Relaxed structures from a DFT study of these cases:
- H in place of one Ru atom 1.3 Å below the Al-terminated RuAl(100) surface; H sits at the side of the vacancy
- H in place of one Ru atom 4.3 Å below the Al-terminated RuAl(100) surface; H sits at the side of the vacancy

They can include metastable forms, forms that only their symmetry keeps from distorting, and reference structures, such as a clean host or a free molecule. Many lattices were held, and may come from another functional. Learned potentials proposed many of the starting structures, and made any amorphous part.

A slab (40 Al, 1 H and 31 Ru atoms), relaxed in rev-vdW-DF2 with the first 24 atoms held:
72
Lattice="8.4615 0 0 0 8.4615 0 0 0 25.5" pbc="T T F"
Al 0 0 5.5
Al 4.231 0 5.5
Al 2.115 2.115 5.5
Al 6.346 2.115 5.5
Al 0 4.231 5.5
Al 4.231 4.231 5.5
Al 2.115 6.346 5.5
Al 6.346 6.346 5.5
Ru 2.115 0 6.996
Ru 6.346 0 6.996
Ru 0 2.115 6.996
Ru 4.231 2.115 6.996
Ru 2.115 4.231 6.996
Ru 6.346 4.231 6.996
Ru 0 6.346 6.996
Ru 4.231 6.346 6.996
Al 0 0 8.492
Al 4.231 0 8.492
Al 2.115 2.115 8.492
Al 6.346 2.115 8.492
Al 0 4.231 8.492
Al 4.231 4.231 8.492
Al 2.115 6.346 8.492
Al 6.346 6.346 8.492
Ru 2.115 0 9.983
Ru 6.346 0 9.989
Ru -0.001 2.116 9.991
Ru 4.232 2.116 9.991
Ru 2.115 4.231 9.989
Ru 6.346 4.231 9.987
Ru -0.001 6.345 9.991
Ru 4.232 6.345 9.991
Al 4.232 0 11.47
Al 8.46 0 11.47
Al 2.116 2.117 11.47
Al 6.346 2.126 11.485
Al 4.242 4.231 11.485
Al 8.451 4.231 11.485
Al 2.116 6.345 11.47
Al 6.346 6.335 11.485
Ru 6.346 0 12.949
Ru 2.115 4.231 12.949
Ru 2.116 0 12.977
Ru 0.007 2.108 12.991
Ru 4.224 2.108 12.991
Ru 6.346 4.231 12.989
Ru 0.007 6.353 12.991
Ru 4.224 6.353 12.991
Al 4.26 0 14.439
Al 8.433 0 14.439
Al 2.116 2.144 14.439
Al 6.346 2.101 14.444
Al 0.015 4.231 14.445
Al 4.217 4.231 14.445
Al 2.116 6.317 14.44
Al 6.346 6.361 14.445
H 2.116 0 14.628
Ru 6.347 0 16.021
Ru 0.008 2.108 16.02
Ru 4.224 2.107 16.021
Ru 2.116 4.231 16.021
Ru 6.346 4.231 16.013
Ru 0.009 6.354 16.021
Ru 4.223 6.354 16.021
Al 0.102 0 17.209
Al 4.13 0 17.209
Al 2.116 2.013 17.208
Al 2.116 6.447 17.209
Al 6.347 2.104 17.284
Al 0.012 4.23 17.284
Al 4.22 4.231 17.284
Al 6.347 6.358 17.284

A slab (40 Al, 1 H and 31 Ru atoms), relaxed in rev-vdW-DF2 with the first 24 atoms held:
72
Lattice="8.4615 0 0 0 8.4615 0 0 0 25.5" pbc="T T F"
Al 0 0 5.5
Al 4.231 0 5.5
Al 2.115 2.115 5.5
Al 6.346 2.115 5.5
Al 0 4.231 5.5
Al 4.231 4.231 5.5
Al 2.115 6.346 5.5
Al 6.346 6.346 5.5
Ru 2.115 0 6.996
Ru 6.346 0 6.996
Ru 0 2.115 6.996
Ru 4.231 2.115 6.996
Ru 2.115 4.231 6.996
Ru 6.346 4.231 6.996
Ru 0 6.346 6.996
Ru 4.231 6.346 6.996
Al 0 0 8.492
Al 4.231 0 8.492
Al 2.115 2.115 8.492
Al 6.346 2.115 8.492
Al 0 4.231 8.492
Al 4.231 4.231 8.492
Al 2.115 6.346 8.492
Al 6.346 6.346 8.492
Ru 2.116 -0.001 9.985
Ru 6.347 0.001 9.984
Ru -0.001 2.116 9.986
Ru 4.232 2.118 9.985
Ru 2.114 4.23 9.984
Ru 6.345 4.232 9.985
Ru 4.231 6.346 9.988
Ru 8.459 6.345 9.985
Al 4.243 0.005 11.468
Al 8.455 0.002 11.467
Al 2.113 2.122 11.467
Al 6.35 2.127 11.482
Al 4.238 4.236 11.481
Al 8.45 4.228 11.482
Al 2.111 6.334 11.469
Al 6.341 6.34 11.481
Ru 6.353 0.003 12.952
Ru 0.014 2.102 12.988
Ru 4.222 2.117 12.972
Ru 2.113 4.224 12.952
Ru 6.339 4.238 12.993
Ru -0.001 6.355 12.972
Ru 4.209 6.368 12.991
Ru 2.119 8.458 12.956
Al 4.275 0.03 14.422
Al 2.123 2.12 14.438
Al 6.346 2.109 14.439
Al 0.006 4.232 14.439
Al 4.212 4.243 14.445
Al 2.086 6.302 14.422
Al 6.335 6.365 14.445
Al 8.458 8.454 14.438
H 3.02 7.558 15.837
Ru 6.353 0.007 16.029
Ru 0.011 2.104 16.004
Ru 4.226 2.115 16.003
Ru 2.109 4.225 16.028
Ru 6.318 4.259 16.027
Ru 0.001 6.351 16.004
Ru 4.181 6.397 16.049
Al 2.122 1.978 17.194
Al 0.138 8.455 17.194
Al 4.206 0.051 17.284
Al 6.357 2.122 17.274
Al 4.206 4.222 17.286
Al 8.456 4.22 17.274
Al 2.065 6.372 17.283
Al 6.356 6.372 17.286

A slab (40 Al, 1 H and 31 Ru atoms), relaxed in rev-vdW-DF2 with the first 24 atoms held:
72
Lattice="8.4615 0 0 0 8.4615 0 0 0 25.5" pbc="T T F"
Al 0 0 5.5
Al 4.231 0 5.5
Al 2.115 2.115 5.5
Al 6.346 2.115 5.5
Al 0 4.231 5.5
Al 4.231 4.231 5.5
Al 2.115 6.346 5.5
Al 6.346 6.346 5.5
Ru 2.115 0 6.996
Ru 6.346 0 6.996
Ru 0 2.115 6.996
Ru 4.231 2.115 6.996
Ru 2.115 4.231 6.996
Ru 6.346 4.231 6.996
Ru 0 6.346 6.996
Ru 4.231 6.346 6.996
Al 0 0 8.492
Al 4.231 0 8.492
Al 2.115 2.115 8.492
Al 6.346 2.115 8.492
Al 0 4.231 8.492
Al 4.231 4.231 8.492
Al 2.115 6.346 8.492
Al 6.346 6.346 8.492
Ru 0 2.116 9.973
Ru 4.231 2.116 9.978
Ru 2.111 4.235 10
Ru 6.35 4.235 10
Ru 0 6.346 10.022
Ru 4.231 6.347 9.973
Ru 2.111 8.457 10
Ru 6.35 8.457 10
Al 0 0.035 11.474
Al 4.23 0.002 11.471
Al 2.116 2.116 11.471
Al 6.345 2.116 11.471
Al 0 4.197 11.474
Al 4.23 4.23 11.471
Al 2.15 6.347 11.474
Al 6.311 6.347 11.474
H 0 6.346 11.673
Ru 2.114 0 12.972
Ru 6.346 0 12.971
Ru 4.23 2.117 12.969
Ru 8.461 2.117 12.973
Ru 2.114 4.233 12.972
Ru 6.346 4.233 12.972
Ru 4.23 6.348 12.973
Al 8.461 4.237 14.437
Al 2.11 6.347 14.437
Al 6.351 6.348 14.437
Al 8.46 8.457 14.437
Al 4.23 0.003 14.458
Al 2.115 2.117 14.457
Al 6.344 2.117 14.458
Al 4.23 4.231 14.458
Ru 4.23 2.117 16.02
Ru 8.461 2.117 16.004
Ru 2.107 4.24 16.003
Ru 6.353 4.24 16.002
Ru 4.23 6.348 16.004
Ru 8.46 6.347 15.984
Ru 2.107 8.456 16.002
Ru 6.353 8.456 16.002
Al 8.46 0.004 17.261
Al 2.109 2.117 17.259
Al 6.35 2.117 17.258
Al 4.23 4.238 17.259
Al 8.46 4.229 17.261
Al 2.117 6.348 17.261
Al 6.342 6.348 17.261
Al 4.23 8.458 17.258

A slab (40 Al, 1 H and 31 Ru atoms), relaxed in rev-vdW-DF2 with the first 24 atoms held:
72
Lattice="8.4615 0 0 0 8.4615 0 0 0 25.5" pbc="T T F"
Al 0 0 5.5
Al 4.231 0 5.5
Al 2.115 2.115 5.5
Al 6.346 2.115 5.5
Al 0 4.231 5.5
Al 4.231 4.231 5.5
Al 2.115 6.346 5.5
Al 6.346 6.346 5.5
Ru 2.115 0 6.996
Ru 6.346 0 6.996
Ru 0 2.115 6.996
Ru 4.231 2.115 6.996
Ru 2.115 4.231 6.996
Ru 6.346 4.231 6.996
Ru 0 6.346 6.996
Ru 4.231 6.346 6.996
Al 0 0 8.492
Al 4.231 0 8.492
Al 2.115 2.115 8.492
Al 6.346 2.115 8.492
Al 0 4.231 8.492
Al 4.231 4.231 8.492
Al 2.115 6.346 8.492
Al 6.346 6.346 8.492
Ru 0 2.116 9.979
Ru 4.231 2.116 9.978
Ru 2.108 4.238 9.995
Ru 6.353 4.238 9.995
Ru 0 6.346 10.007
Ru 4.231 6.347 9.979
Ru 2.108 8.455 9.995
Ru 6.353 8.455 9.995
Al 0 0.009 11.477
Al 4.23 0.007 11.467
Al 2.121 2.116 11.466
Al 6.339 2.116 11.467
Al 0 4.222 11.477
Al 4.231 4.225 11.466
Al 2.124 6.347 11.477
Al 6.337 6.347 11.477
Ru 2.113 -0.001 12.965
Ru 6.347 -0.001 12.965
Ru 4.23 2.117 12.98
Ru 8.461 2.116 12.955
Ru 2.113 4.234 12.965
Ru 6.347 4.234 12.965
Ru 4.23 6.348 12.955
H 0 6.347 14.245
Al -0.001 0.048 14.442
Al -0.001 4.184 14.441
Al 2.163 6.347 14.441
Al 6.299 6.347 14.442
Al 2.111 2.116 14.452
Al 6.349 2.116 14.452
Al 4.231 4.236 14.452
Al 4.231 8.459 14.452
Ru 0 6.347 15.904
Ru -0.001 2.116 16.029
Ru 4.23 2.117 16.021
Ru 2.106 4.241 16
Ru 6.354 4.241 16
Ru 4.231 6.348 16.03
Ru 2.106 8.454 16
Ru 6.355 8.453 16
Al 4.23 0.002 17.261
Al 2.114 2.117 17.261
Al 6.345 2.117 17.261
Al 0 4.239 17.265
Al 4.23 4.232 17.261
Al 2.108 6.347 17.265
Al 6.355 6.347 17.266
Al 0 8.454 17.266
